Relaxed structures: AlAs0.5Sb0.5/GaAs0.5Sb0.5 on GaAs0.5Sb0.5(001)

Each layer is strained to the substrate's lattice, and an alloy is one quasirandom cell.

A superlattice of the two layers (Al24As28Ga24Sb20), relaxed in r2SCAN:
96
Lattice="8.3156 0 0 0 8.3156 0 0 0 35.4265" pbc="T T T"
Al 8.23 4.132 0.671
Al 8.287 0.029 0.766
Al 4.262 4.059 0.772
Al 4.179 0.083 0.866
As 2.043 0.041 2.189
As 6.268 0.029 2.22
Sb 2.054 4.135 2.23
As 6.28 4.124 2.2
Al 6.268 2.071 3.646
Al 6.316 6.238 3.553
Al 2.056 1.964 3.748
Al 1.98 6.369 3.656
As 4.195 2.029 5.067
As 8.284 2.045 5.105
Sb 4.183 6.265 5.125
As 8.272 6.279 5.076
Al 8.306 4.164 6.425
Al 8.214 0.004 6.538
Al 4.159 4.015 6.533
Al 4.277 0.123 6.648
Sb 2.051 0.038 8.102
As 6.283 0.053 8.088
Sb 2.038 4.111 8.095
Sb 6.27 4.13 8.102
Al 6.242 6.37 9.535
Al 6.347 1.969 9.657
Al 2.084 6.231 9.657
Al 1.946 2.075 9.779
Sb 4.187 2.047 11.212
As 8.263 2.034 11.224
Sb 4.204 6.278 11.216
Sb 8.278 6.265 11.213
Al 8.191 4.039 12.667
Al 8.312 0.104 12.777
Al 4.302 4.159 12.779
Al 4.152 0.008 12.887
As 2.039 0.045 14.236
As 6.27 0.033 14.207
Sb 2.051 4.133 14.187
As 6.285 4.122 14.247
Al 6.359 6.262 15.564
Al 6.235 2.048 15.669
Al 1.939 6.335 15.656
Al 2.088 2.001 15.76
As 4.191 2.041 17.115
As 8.288 2.049 17.075
Sb 4.179 6.261 17.07
As 8.276 6.27 17.119
Ga 8.243 4.125 18.448
Ga 8.285 0.036 18.54
Ga 4.25 4.074 18.534
Ga 4.181 0.069 18.626
As 2.048 0.038 19.959
As 6.263 0.028 19.989
Sb 2.06 4.135 19.994
As 6.273 4.126 19.951
Ga 6.307 6.233 21.317
Ga 6.266 2.077 21.404
Ga 1.989 6.358 21.408
Ga 2.058 1.972 21.5
As 4.192 2.037 22.828
As 8.277 6.272 22.819
As 8.288 2.049 22.858
Sb 4.178 6.262 22.872
Ga 8.311 4.164 24.179
Ga 8.222 0 24.281
Ga 4.158 4.029 24.278
Ga 4.268 0.113 24.383
Sb 2.055 0.033 25.833
As 6.278 0.043 25.814
Sb 2.044 4.117 25.822
Sb 6.266 4.13 25.82
Ga 6.239 6.356 27.25
Ga 6.34 1.973 27.362
Ga 2.085 6.231 27.362
Ga 1.96 2.077 27.475
Sb 4.185 2.048 28.908
As 8.272 2.037 28.907
Sb 4.198 6.272 28.903
Sb 8.282 6.261 28.893
Ga 8.2 4.045 30.34
Ga 0.002 0.095 30.444
Ga 4.289 4.158 30.448
Ga 4.148 0.003 30.551
Sb 2.051 4.136 31.848
As 2.042 0.038 31.911
As 6.268 0.025 31.863
As 6.28 4.124 31.899
Ga 6.345 6.261 33.229
Ga 6.238 2.043 33.319
Ga 1.953 6.32 33.318
Ga 2.085 2.013 33.411
As 8.286 2.049 34.749
Sb 4.18 6.259 34.735
As 4.193 2.04 34.779
As 8.276 6.268 34.78
